Relaxed surfaces of Ti3Si (P63/mmc)

Miller indices refer to the conventional cell with roughly a = 5.6 Å, c = 4.5 Å. A slab's termination, or an adsorbate's site, needn't be the most stable one. Unless it was free, the lattice is the bulk crystal's, which may come from another functional.

A (0001) slab (6 Si and 18 Ti atoms), relaxed in r2SCAN:
24
Lattice="5.6291 0 0 -2.8145 4.8749 0 0 0 25.9564" pbc="T T F"
Si 2.815 1.625 7.25
Ti 0 1.692 7.424
Ti -1.349 4.029 7.424
Ti 1.349 4.029 7.424
Ti 1.45 0.837 9.577
Ti 4.179 0.837 9.577
Si 0 3.25 9.609
Ti 2.815 3.2 9.577
Si 2.815 1.625 11.848
Ti 0 1.677 11.866
Ti -1.362 4.037 11.866
Ti 1.362 4.037 11.866
Ti 1.452 0.838 14.09
Ti 4.177 0.838 14.09
Si 0 3.25 14.108
Ti 2.815 3.198 14.09
Si 2.815 1.625 16.348
Ti 0 1.675 16.379
Ti -1.364 4.038 16.379
Ti 1.364 4.038 16.379
Ti 1.466 0.846 18.533
Ti 4.164 0.846 18.533
Ti 2.815 3.183 18.533
Si 0 3.25 18.706

A (20-21) slab (10 Si and 30 Ti atoms), relaxed in r2SCAN:
40
Lattice="5.6291 0 0 2.8145 10.24 0 0 0 23.6767" pbc="T T F"
Ti 5.629 4.018 7.378
Si 2.815 4.271 7.438
Ti 4.21 9.317 7.445
Ti 7.048 9.317 7.445
Ti 2.815 1.579 7.662
Si 5.629 1.384 7.795
Ti 4.249 6.467 7.807
Ti 7.009 6.467 7.807
Ti 1.367 3.064 9.472
Ti 4.262 3.064 9.472
Si 2.815 8.155 9.471
Ti 5.629 8.113 9.583
Si 5.629 5.381 9.843
Ti 1.383 0.245 9.876
Ti 4.246 0.245 9.876
Ti 2.815 5.481 9.871
Si 5.629 1.849 11.645
Ti 2.815 1.799 11.718
Ti 4.267 6.996 11.658
Ti 6.991 6.996 11.658
Ti 1.362 4.201 12.019
Ti 4.267 4.201 12.019
Si 5.629 9.347 12.032
Ti 2.815 9.398 11.959
Ti 1.432 0.712 13.801
Ti 4.197 0.712 13.801
Ti 2.815 5.716 13.806
Si 5.629 5.815 13.834
Ti 5.629 3.083 14.094
Si 2.815 3.042 14.205
Ti 4.262 8.132 14.204
Ti 6.996 8.132 14.204
Ti 1.38 4.73 15.87
Ti 4.249 4.73 15.87
Si 5.629 9.812 15.882
Ti 2.815 9.618 16.015
Ti 1.419 1.88 16.232
Ti 4.21 1.88 16.232
Si 2.815 6.926 16.238
Ti 5.629 7.179 16.298

A (10-10) slab (6 Si and 18 Ti atoms), relaxed in r2SCAN with the first 8 atoms held:
24
Lattice="4.5026 0 0 0 5.6291 0 0 0 27.803" pbc="T T F"
Ti 3.377 0 12.225
Si 3.377 2.815 12.277
Ti 1.126 1.452 13.063
Ti 1.126 4.177 13.063
Ti 3.377 1.452 14.74
Ti 3.377 4.177 14.74
Si 1.126 2.815 15.526
Ti 1.126 0 15.578
Ti 3.377 2.815 7.376
Si 3.377 0 7.496
Ti 1.126 1.349 8.182
Ti 1.126 4.28 8.182
Ti 3.377 1.374 9.892
Ti 3.377 4.255 9.892
Si 1.126 0 10.638
Ti 1.126 2.815 10.702
Ti 3.377 2.815 17.101
Si 3.377 0 17.165
Ti 1.126 1.374 17.911
Ti 1.126 4.255 17.911
Ti 3.377 1.349 19.621
Ti 3.377 4.28 19.621
Si 1.126 0 20.307
Ti 1.126 2.815 20.427

A (30-31) slab (14 Si and 42 Ti atoms), relaxed in r2SCAN:
56
Lattice="5.6291 0 0 2.8145 14.3604 0 0 0 24.7322" pbc="T T F"
Ti 2.815 2.005 7.516
Si 5.629 2.035 7.535
Ti 4.171 14.082 7.492
Ti 7.087 14.082 7.492
Ti 5.629 8.842 8.156
Si 2.815 9.105 8.202
Ti 4.243 11.329 8.286
Ti 7.015 11.329 8.286
Ti 2.815 6.483 8.759
Ti 1.367 3.907 8.911
Ti 4.262 3.907 8.911
Si 5.629 6.281 8.944
Si 2.815 13.215 9.688
Ti 1.352 1.213 9.817
Ti 4.277 1.213 9.817
Ti 5.629 13.236 9.758
Ti 4.267 8.179 10.353
Ti 6.992 8.179 10.353
Si 5.629 10.544 10.43
Ti 2.815 10.625 10.467
Si 5.629 3.101 11.23
Ti 1.385 5.447 11.182
Ti 4.244 5.447 11.182
Ti 2.815 3.043 11.319
Ti 5.629 0.456 12.009
Ti 4.275 12.413 11.976
Ti 6.983 12.413 11.976
Si 2.815 0.43 12.052
Ti 2.815 7.285 12.723
Si 5.629 7.31 12.68
Ti 4.275 9.688 12.756
Ti 6.983 9.688 12.756
Ti 5.629 4.698 13.413
Si 2.815 4.64 13.502
Ti 1.43 2.294 13.551
Ti 4.199 2.294 13.551
Ti 2.815 11.477 14.265
Si 5.629 11.557 14.302
Ti 4.267 13.922 14.379
Ti 6.992 13.922 14.379
Ti 1.462 6.527 14.915
Ti 4.167 6.527 14.915
Si 2.815 8.886 15.044
Ti 5.629 8.865 14.974
Si 2.815 1.46 15.788
Ti 1.447 3.833 15.821
Ti 4.182 3.833 15.821
Ti 5.629 1.258 15.973
Ti 4.243 10.772 16.446
Ti 7.015 10.772 16.446
Si 2.815 12.996 16.53
Ti 5.629 13.259 16.576
Si 2.815 5.706 17.197
Ti 5.629 5.735 17.216
Ti 4.171 8.02 17.24
Ti 7.087 8.02 17.24

A (10-11) slab (8 Si and 24 Ti atoms), relaxed in r2SCAN with the first 12 atoms held:
32
Lattice="5.6291 0 0 2.8145 6.6361 0 0 0 26.8454" pbc="T T F"
Si 2.815 5.68 11.244
Ti 5.629 5.642 11.279
Ti 1.363 1.149 12.364
Ti 4.266 1.149 12.364
Ti 4.266 3.908 12.88
Ti 6.992 3.908 12.88
Si 5.629 6.014 14
Ti 2.815 6.052 13.965
Ti 2.815 2.061 14.586
Si 5.629 2.099 14.551
Ti 4.266 4.204 15.672
Ti 6.992 4.204 15.672
Ti 2.815 0.166 7.404
Si 2.815 6.503 7.543
Ti 5.629 2.476 7.879
Si 2.815 2.657 8.047
Ti 4.207 4.682 9.017
Ti 7.052 4.682 9.017
Ti 1.381 0.868 9.581
Ti 4.248 0.868 9.581
Si 5.629 2.965 10.644
Ti 2.815 3.039 10.732
Ti 1.479 0.37 16.172
Ti 4.15 0.37 16.172
Ti 5.629 2.418 17.346
Si 2.815 2.493 17.346
Si 5.629 5.226 17.834
Ti 2.815 5.275 17.761
Ti 1.498 0.715 18.965
Ti 4.131 0.715 18.965
Ti 4.177 3.63 19.32
Ti 7.081 3.63 19.32
